Relaxed surfaces of Sm9S8F11 (Imm2)

Miller indices refer to the conventional cell with roughly a = 3.9 Å, b = 62.2 Å, c = 3.9 Å. A slab's termination, or an adsorbate's site, needn't be the most stable one. Unless it was free, the lattice is the bulk crystal's, which may come from another functional.

A (010) slab (11 F, 8 S and 9 Sm atoms), relaxed in r2SCAN with the first 18 atoms held:
28
Lattice="3.8721 0 0 0 3.8928 0 0 0 45.1238" pbc="T T F"
Sm 1.981 0 12.771
F 0.051 0 14.321
F 1.99 1.946 14.338
Sm 0.052 1.946 15.889
S 1.988 0 16.748
S 0.051 1.946 18.775
Sm 1.987 0 19.634
F 0.051 0 21.193
F 1.987 1.946 21.198
Sm 0.051 1.946 22.758
S 1.987 0 23.617
S 0.051 1.946 25.644
Sm 1.987 0 26.502
F 0.051 0 28.062
F 1.987 1.946 28.067
Sm 0.051 1.946 29.627
S 1.987 0 30.485
S 0.051 1.946 32.512
F 1.982 0 8.012
F 0.046 1.946 8.194
Sm 0.046 0 9.111
F 1.983 0 10.517
S 0.047 1.946 11.81
Sm 1.987 0 33.372
F 0.051 0 34.924
F 1.987 1.946 34.929
Sm 0.051 1.946 36.485
S 1.987 0 37.433

A (161) slab (44 F, 32 S and 36 Sm atoms), relaxed in r2SCAN with the first 46 atoms held:
112
Lattice="5.4906 0 0 -0.0437 32.1731 0 0 0 26.171" pbc="T T F"
S 4.133 20.183 11.123
S 4.114 30.992 11.15
Sm 1.402 10.051 11.279
F 0.022 15.53 11.31
F 2.768 15.535 11.311
Sm 1.387 21.013 11.343
Sm 1.377 31.868 11.373
S 4.148 10.881 11.499
Sm 0.043 27.956 11.725
S 1.402 12.841 12.018
Sm 4.137 24.029 12.136
Sm 4.162 2.708 12.175
F 0.037 8.192 12.207
F 2.782 8.187 12.206
Sm 4.148 13.67 12.238
S 1.417 3.538 12.395
S 1.383 24.901 12.377
F 2.127 27.786 12.367
F 4.192 26.307 12.682
S 4.162 5.498 12.914
Sm 1.402 16.691 13.038
F 0.051 0.841 13.1
F 2.795 0.857 13.106
Sm 1.417 6.328 13.133
F 0.021 22.161 13.068
F 2.768 22.178 13.071
S 4.148 17.521 13.257
F 4.192 28.916 13.373
S 1.402 19.48 13.777
S 1.383 30.289 13.803
Sm 4.162 9.348 13.933
F 0.037 14.832 13.965
F 2.782 14.827 13.964
Sm 4.147 20.311 13.997
Sm 4.137 31.166 14.026
S 1.417 10.178 14.153
Sm 2.802 27.254 14.379
S 4.162 12.138 14.672
Sm 1.431 2.005 14.829
Sm 1.407 23.326 14.79
F 0.052 7.484 14.859
F 2.797 7.489 14.861
Sm 1.417 12.968 14.892
S 4.176 2.836 15.049
S 4.143 24.198 15.03
F 4.886 27.083 15.021
S 4.074 18.895 7.793
F 4.191 30.609 7.838
F 0.203 2.216 8.031
Sm 1.35 18.217 8.045
F 2.874 23.562 8.042
S 1.291 20.947 8.432
S 1.581 31.721 8.565
S 1.396 11.591 8.656
F 0.114 16.291 8.712
F 2.615 16.278 8.718
Sm 4.404 0.499 8.787
Sm 4.031 21.648 8.788
Sm 4.143 10.853 8.883
Sm 2.855 29.286 9.089
F 1.869 27.203 9.229
S 4.138 13.566 9.383
Sm 1.303 3.542 9.649
F 2.87 8.965 9.612
F 5.397 8.97 9.608
Sm 1.389 14.369 9.592
Sm 1.762 24.866 9.561
S 4.043 4.251 9.651
F 4.804 28.487 9.661
S 4.539 25.567 9.812
S 1.349 6.238 10.233
Sm 4.119 17.303 10.315
F 2.851 1.571 10.427
F 0.015 22.791 10.403
Sm 4.126 7.065 10.495
F 2.778 22.873 10.508
F 0.083 1.537 10.558
S 1.379 18.266 10.685
F 1.397 29.612 10.76
F 1.535 25.631 15.319
S 1.408 4.763 15.476
F 2.772 0.181 15.649
F 0.013 21.492 15.602
Sm 4.122 15.983 15.683
F 0.054 0.182 15.778
F 2.759 21.455 15.797
Sm 4.137 5.72 15.871
S 1.333 16.813 15.921
F 1.659 28.074 16.195
S 4.241 29.697 16.402
S 4.012 18.758 16.488
Sm 1.234 19.563 16.549
Sm 1.408 8.659 16.585
F 5.412 14.04 16.562
F 2.879 14.051 16.557
Sm 1.557 30.372 16.654
S 4.158 9.458 16.778
Sm 0.177 26.284 17.075
Sm 4.159 12.18 17.291
Sm 3.993 1.335 17.397
Sm 4.307 22.722 17.374
F 0.127 6.731 17.46
F 2.63 6.749 17.453
S 1.413 11.424 17.508
S 1.442 23.67 17.543
S 1.273 2.109 17.7
Sm 1.36 4.809 18.131
F 0.085 20.899 18.093
F 4.255 24.874 18.122
F 2.676 31.718 18.158
S 4.073 4.12 18.366
F 0.642 27.66 18.577

A (011) slab (33 F, 24 S and 27 Sm atoms), relaxed in r2SCAN with the first 31 atoms held:
84
Lattice="3.8928 0 0 -1.9464 31.1613 0 0 0 26.8863" pbc="T T F"
Sm 1.946 27.354 11.359
F 1.946 29.696 11.427
F 0 1.229 11.595
Sm 0 3.561 11.818
F 1.946 5.125 11.924
S 0 7.53 12.072
Sm 0 10.41 12.25
F 1.946 11.972 12.348
S 0 14.386 12.498
F 0 30.983 12.481
Sm 0 17.265 12.677
F 1.946 18.827 12.774
S 0 21.241 12.925
Sm 0 24.121 13.105
F 1.946 25.686 13.202
S 0 28.136 13.361
Sm 1.946 30.921 13.478
S 1.946 2.537 13.707
F 0 4.987 13.853
Sm 1.946 6.553 13.951
S 1.946 9.433 14.129
F 0 11.847 14.28
Sm 1.946 13.408 14.377
S 1.946 16.288 14.556
F 0 18.702 14.706
Sm 1.946 20.264 14.804
S 1.946 23.144 14.983
F 0 25.549 15.135
Sm 1.946 27.113 15.224
F 1.946 29.456 15.292
F 0 0.988 15.459
F 1.946 4.164 7.051
F 1.946 10.829 7.432
F 0 1.438 7.772
F 1.946 17.682 7.859
Sm 0 3.549 8.045
S 0 7.555 8.147
F 1.946 24.525 8.282
Sm 0 10.202 8.397
F 0 31.067 8.532
S 0 14.41 8.583
Sm 0 17.064 8.829
S 0 21.264 9.013
Sm 0 23.924 9.259
Sm 1.946 30.808 9.501
S 0 28.269 9.568
S 1.946 2.804 9.911
F 0 5.193 9.904
Sm 1.946 6.823 10.047
S 1.946 9.639 10.328
F 0 11.972 10.304
Sm 1.946 13.675 10.464
F 0 18.821 10.727
S 1.946 16.489 10.754
Sm 1.946 20.531 10.89
S 1.946 23.339 11.185
F 0 25.646 11.152
Sm 0 3.317 15.693
F 1.946 4.92 15.932
S 0 7.306 15.891
Sm 0 10.173 16.148
F 1.946 11.816 16.29
S 0 14.174 16.314
Sm 0 17.029 16.58
F 1.946 18.68 16.721
S 0 21.038 16.749
F 0 30.571 16.818
Sm 0 23.894 17.002
F 1.946 25.481 17.164
S 0 27.735 17.21
Sm 0 0.08 17.518
S 1.946 2.329 17.629
Sm 1.946 6.822 17.837
S 1.946 9.443 18.059
Sm 1.946 13.672 18.254
S 1.946 16.297 18.486
Sm 1.946 20.545 18.689
F 0 6.178 18.806
S 1.946 23.176 18.944
Sm 1.946 27.324 19.047
F 1.946 29.587 19.14
F 0 13.039 19.228
F 0 19.913 19.664
F 0 27.017 20.215

A (121) slab (44 F, 32 S and 36 Sm atoms), relaxed in r2SCAN with the first 43 atoms held:
112
Lattice="5.4906 0 0 -0.0146 31.2221 0 0 0 26.1291" pbc="T T F"
S 1.368 2.169 11.043
Sm 4.123 3.071 11.114
F -0.007 18.423 11.095
F 2.739 18.428 11.096
Sm 1.373 6.176 11.393
S 4.118 7.032 11.468
S 1.373 9.051 11.646
Sm 4.119 9.907 11.721
F -0.009 25.256 11.7
F 2.738 25.274 11.7
Sm 1.373 13.019 11.996
S 4.119 13.874 12.072
Sm 2.773 30.498 12.126
S 1.373 15.893 12.25
Sm 4.119 16.748 12.325
F 0.006 4.511 12.625
F 2.753 4.494 12.622
Sm 1.373 19.861 12.6
S 4.118 20.716 12.676
F 4.857 30.439 12.788
S 1.373 22.735 12.854
Sm 4.118 23.591 12.93
F 0.008 11.345 13.226
F 2.753 11.34 13.226
Sm 1.377 26.697 13.199
S 4.114 27.597 13.288
F 1.432 29.035 13.35
F 1.447 0.502 13.587
S 4.128 1.928 13.778
Sm 1.392 2.83 13.848
F 0.008 18.187 13.83
F 2.753 18.181 13.83
Sm 4.133 5.935 14.127
S 1.387 6.791 14.203
S 4.133 8.81 14.381
F 0.008 25.032 14.435
F 2.751 25.015 14.435
Sm 1.388 9.665 14.456
Sm 4.133 12.778 14.731
S 1.388 13.633 14.806
Sm 0.043 30.256 14.861
S 4.133 15.652 14.985
Sm 1.388 16.507 15.06
F 1.338 29.494 7.738
S 4.216 28.065 7.847
S 3.98 3.477 7.89
F 2.772 11.882 7.927
F 5.449 11.876 7.926
Sm 1.451 27.278 8.03
F 0.683 1.233 8.13
S 1.316 6.526 8.281
Sm 1.284 3.429 8.521
F 0.007 18.652 8.484
F 2.735 18.651 8.484
Sm 4.067 6.368 8.773
S 4.088 9.164 8.936
Sm 1.37 10.508 8.908
F 0.175 25.531 8.976
F 2.69 25.538 8.97
Sm 5.352 30.542 9.075
Sm 4.114 13.271 9.214
S 1.369 14.158 9.459
Sm 1.37 17.113 9.496
S 4.115 16.089 9.604
Sm 4.116 19.924 9.728
S 1.373 20.996 10.023
F 2.727 4.747 10.144
F 5.465 4.714 10.118
S 4.123 22.954 10.181
Sm 1.385 23.759 10.199
F 1.723 30.676 10.18
Sm 4.151 26.789 10.377
F 4.123 0.761 10.546
F 2.75 11.567 10.574
F 5.479 11.562 10.573
S 1.381 27.852 10.636
F 4.106 29.281 10.603
Sm 4.12 19.57 15.235
F 0.033 4.199 15.336
F 2.711 4.177 15.369
S 1.37 20.51 15.42
S 4.108 22.394 15.555
Sm 1.355 23.454 15.636
F 3.457 30.165 15.569
F 2.796 11.131 15.864
F 5.469 11.133 15.862
Sm 4.071 26.501 15.97
S 1.148 27.765 15.998
S 1.133 1.107 16.445
F 0.013 17.91 16.625
F 2.746 17.911 16.616
Sm 4.068 2.493 16.75
Sm 1.345 5.352 16.908
S 4.109 6.606 17.015
Sm 4.127 9.295 17.046
F 2.819 24.76 17.085
F 5.343 24.754 17.079
Sm 1.385 12.513 17.277
F 3.817 28.098 17.55
Sm 4.13 15.998 17.569
S 4.131 13.173 17.72
Sm 2.556 29.984 17.704
S 1.381 9.444 17.768
F 2.649 3.83 17.896
F 5.451 3.863 17.863
S 1.385 15.451 17.943
Sm 1.37 19.632 17.866
F 3.812 0.611 17.983
Sm 4.101 22.986 18.087
S 4.112 20.074 18.339
S 1.358 22.358 18.442
F 1.036 29.735 19.09
